Relaxed surfaces of Zr3Al3C5 (P63/mmc)

Miller indices refer to the conventional cell with roughly a = 3.3 Å, c = 27.6 Å. A slab's termination, or an adsorbate's site, needn't be the most stable one. Unless it was free, the lattice is the bulk crystal's, which may come from another functional.

A (0001) slab (6 Al, 10 C and 6 Zr atoms), relaxed in r2SCAN with the first 11 atoms held:
22
Lattice="3.3484 0 0 -1.6742 2.8998 0 0 0 40.631" pbc="T T F"
Al 0 1.933 6.314
C 0 0 6.809
Zr 1.674 0.967 8.563
C 0 1.933 9.765
Zr 0 0 11.152
C 1.674 0.967 12.54
Zr 0 1.933 13.793
C 0 0 15.366
Al 1.674 0.967 16.055
Al 0 0 18.062
C 1.674 0.967 18.062
Al 1.674 0.967 20.067
C 0 0 20.761
Zr 0 1.933 22.329
C 1.674 0.967 23.584
Zr 0 0 24.993
C 0 1.933 26.339
Zr 1.674 0.967 27.679
C 0 0 29.091
Al 0 1.933 29.98
C 0 1.933 31.945
Al 0 0 32.139

A (0001) slab with H added as an adsorbate (24 Al, 40 C, 1 H and 24 Zr atoms), relaxed in r2SCAN with the first 44 atoms held:
89
Lattice="6.6969 0 0 -3.3484 5.7997 0 0 0 40.631" pbc="T T F"
Al 0 0 6.047
Al 3.348 0 6.047
Al -1.674 2.9 6.047
Al 1.674 2.9 6.047
C 0 1.933 6.24
C 3.348 1.933 6.24
C -1.674 4.833 6.24
C 1.674 4.833 6.24
Al 0 1.933 8.211
Al 3.348 1.933 8.211
Al -1.674 4.833 8.211
Al 1.674 4.833 8.211
C 0 0 9.083
C 3.348 0 9.083
C -1.674 2.9 9.083
C 1.674 2.9 9.083
Zr 1.674 0.967 10.519
Zr 5.023 0.967 10.519
Zr 0 3.866 10.519
Zr 3.348 3.866 10.519
C 0 1.933 11.772
C 3.348 1.933 11.772
C -1.674 4.833 11.772
C 1.674 4.833 11.772
Zr 0 0 13.16
Zr 3.348 0 13.16
Zr -1.674 2.9 13.16
Zr 1.674 2.9 13.16
C 1.674 0.967 14.547
C 5.023 0.967 14.547
C 0 3.866 14.547
C 3.348 3.866 14.547
Zr 0 1.933 15.8
Zr 3.348 1.933 15.8
Zr -1.674 4.833 15.8
Zr 1.674 4.833 15.8
C 0 0 17.373
C 3.348 0 17.373
C -1.674 2.9 17.373
C 1.674 2.9 17.373
Al 1.674 0.967 18.062
Al 5.023 0.967 18.062
Al 0 3.866 18.062
Al 3.348 3.866 18.062
Al 0 0 20.077
Al 3.348 0 20.084
C 1.674 0.967 20.067
C 5.023 0.967 20.067
Al -1.674 2.9 20.077
Al 1.674 2.9 20.077
C 0 3.866 20.067
C 3.348 3.866 20.068
Al 1.675 0.966 22.076
Al 5.022 0.966 22.076
Al 0 3.867 22.076
Al 3.348 3.866 22.077
C 0 0.001 22.76
C 3.348 0 22.752
C -1.674 2.9 22.76
C 1.674 2.9 22.76
Zr 0 1.933 24.336
Zr 3.348 1.934 24.342
Zr -1.675 4.833 24.342
Zr 1.675 4.833 24.342
C 1.673 0.967 25.586
C 5.023 0.967 25.586
C 0 3.865 25.586
C 3.348 3.866 25.583
Zr 0 0.001 26.968
Zr 3.348 0 26.979
Zr -1.674 2.9 26.968
Zr 1.674 2.9 26.968
C 0 1.933 28.38
C 3.348 1.924 28.365
C -1.666 4.838 28.365
C 1.666 4.838 28.365
Zr 3.348 3.866 29.544
Zr 1.654 0.979 29.597
Zr 5.043 0.979 29.597
Zr 0 3.843 29.597
C 1.683 2.905 31.221
C 5.013 2.905 31.221
C 3.348 5.789 31.221
C 3.348 0 31.354
Al 3.348 1.962 31.784
Al -1.699 4.819 31.784
Al 1.699 4.819 31.784
Al 0 1.933 32.01
H 0 1.933 33.613

A (0001) slab with Cl added as an adsorbate (24 Al, 40 C, 1 Cl and 24 Zr atoms), relaxed in r2SCAN with the first 44 atoms held:
89
Lattice="6.6969 0 0 -3.3484 5.7997 0 0 0 40.631" pbc="T T F"
Al 0 0 6.047
Al 3.348 0 6.047
Al -1.674 2.9 6.047
Al 1.674 2.9 6.047
C 0 1.933 6.24
C 3.348 1.933 6.24
C -1.674 4.833 6.24
C 1.674 4.833 6.24
Al 0 1.933 8.211
Al 3.348 1.933 8.211
Al -1.674 4.833 8.211
Al 1.674 4.833 8.211
C 0 0 9.083
C 3.348 0 9.083
C -1.674 2.9 9.083
C 1.674 2.9 9.083
Zr 1.674 0.967 10.519
Zr 5.023 0.967 10.519
Zr 0 3.866 10.519
Zr 3.348 3.866 10.519
C 0 1.933 11.772
C 3.348 1.933 11.772
C -1.674 4.833 11.772
C 1.674 4.833 11.772
Zr 0 0 13.16
Zr 3.348 0 13.16
Zr -1.674 2.9 13.16
Zr 1.674 2.9 13.16
C 1.674 0.967 14.547
C 5.023 0.967 14.547
C 0 3.866 14.547
C 3.348 3.866 14.547
Zr 0 1.933 15.8
Zr 3.348 1.933 15.8
Zr -1.674 4.833 15.8
Zr 1.674 4.833 15.8
C 0 0 17.373
C 3.348 0 17.373
C -1.674 2.9 17.373
C 1.674 2.9 17.373
Al 1.674 0.967 18.062
Al 5.023 0.967 18.062
Al 0 3.866 18.062
Al 3.348 3.866 18.062
Al 0 0 20.078
Al 3.348 0 20.085
C 1.674 0.967 20.068
C 5.023 0.967 20.068
Al -1.674 2.9 20.078
Al 1.674 2.9 20.078
C 0 3.866 20.068
C 3.348 3.866 20.068
Al 1.675 0.966 22.077
Al 5.022 0.966 22.077
Al 0 3.867 22.077
Al 3.348 3.866 22.078
C 0 0 22.76
C 3.348 0 22.754
C -1.674 2.9 22.76
C 1.674 2.9 22.76
Zr 0 1.933 24.338
Zr 3.348 1.934 24.342
Zr -1.675 4.833 24.342
Zr 1.675 4.833 24.342
C 1.674 0.967 25.587
C 5.023 0.967 25.587
C 0 3.866 25.587
C 3.348 3.866 25.585
Zr 0 0 26.97
Zr 3.348 0 26.977
Zr -1.674 2.9 26.97
Zr 1.674 2.9 26.97
C 0 1.933 28.38
C 3.348 1.925 28.369
C -1.667 4.837 28.369
C 1.667 4.837 28.369
Zr 1.659 0.975 29.591
Zr 5.038 0.975 29.591
Zr 0 3.849 29.591
Zr 3.348 3.866 29.554
C 1.68 2.903 31.234
C 5.016 2.903 31.234
C 3.348 5.792 31.234
C 3.348 0 31.343
Al 3.348 1.955 31.794
Al -1.693 4.822 31.794
Al 1.693 4.822 31.794
Al 0 1.933 31.975
Cl 0 1.933 34.135

A (0001) slab with Cl added as an adsorbate (24 Al, 40 C, 1 Cl and 24 Zr atoms), relaxed in r2SCAN with the first 44 atoms held:
89
Lattice="6.6969 0 0 -3.3484 5.7997 0 0 0 40.631" pbc="T T F"
Al 0 0 6.047
Al 3.348 0 6.047
Al -1.674 2.9 6.047
Al 1.674 2.9 6.047
C 0 1.933 6.24
C 3.348 1.933 6.24
C -1.674 4.833 6.24
C 1.674 4.833 6.24
Al 0 1.933 8.211
Al 3.348 1.933 8.211
Al -1.674 4.833 8.211
Al 1.674 4.833 8.211
C 0 0 9.083
C 3.348 0 9.083
C -1.674 2.9 9.083
C 1.674 2.9 9.083
Zr 1.674 0.967 10.519
Zr 5.023 0.967 10.519
Zr 0 3.866 10.519
Zr 3.348 3.866 10.519
C 0 1.933 11.772
C 3.348 1.933 11.772
C -1.674 4.833 11.772
C 1.674 4.833 11.772
Zr 0 0 13.16
Zr 3.348 0 13.16
Zr -1.674 2.9 13.16
Zr 1.674 2.9 13.16
C 1.674 0.967 14.547
C 5.023 0.967 14.547
C 0 3.866 14.547
C 3.348 3.866 14.547
Zr 0 1.933 15.8
Zr 3.348 1.933 15.8
Zr -1.674 4.833 15.8
Zr 1.674 4.833 15.8
C 0 0 17.373
C 3.348 0 17.373
C -1.674 2.9 17.373
C 1.674 2.9 17.373
Al 1.674 0.967 18.062
Al 5.023 0.967 18.062
Al 0 3.866 18.062
Al 3.348 3.866 18.062
Al 0.001 0 20.074
Al 3.349 0 20.089
C 1.674 0.967 20.068
C 5.024 0.967 20.068
Al -1.674 2.9 20.075
Al 1.675 2.9 20.089
C 0 3.866 20.068
C 3.349 3.867 20.068
Al 1.674 0.967 22.078
Al 5.025 0.969 22.077
Al -0.001 3.866 22.077
Al 3.351 3.867 22.077
C 0.001 0.001 22.764
C 3.35 0 22.753
C -1.673 2.9 22.763
C 1.675 2.901 22.753
Zr 0.001 1.933 24.341
Zr 3.351 1.935 24.343
Zr -1.674 4.834 24.341
Zr 1.677 4.834 24.34
C 1.675 0.967 25.588
C 5.024 0.968 25.586
C 0.003 3.868 25.588
C 3.35 3.867 25.586
Zr 0.004 0.002 26.964
Zr 3.35 0 26.97
Zr -1.673 2.901 26.976
Zr 1.675 2.901 26.97
C 0.003 1.942 28.377
C 3.352 1.935 28.37
C -1.665 4.832 28.377
C 1.669 4.83 28.369
Zr 1.669 0.964 29.583
Zr 5.04 0.953 29.57
Zr -0.002 3.865 29.602
Zr 3.345 3.888 29.57
C 3.319 5.782 31.103
C 3.357 0.014 31.272
C 1.691 2.9 31.272
C -1.624 2.929 31.465
Al 3.372 1.947 31.814
Al 1.681 4.837 31.767
Al 0.066 1.857 31.924
Al -1.707 4.928 31.924
Cl 1.1 0.635 33.872
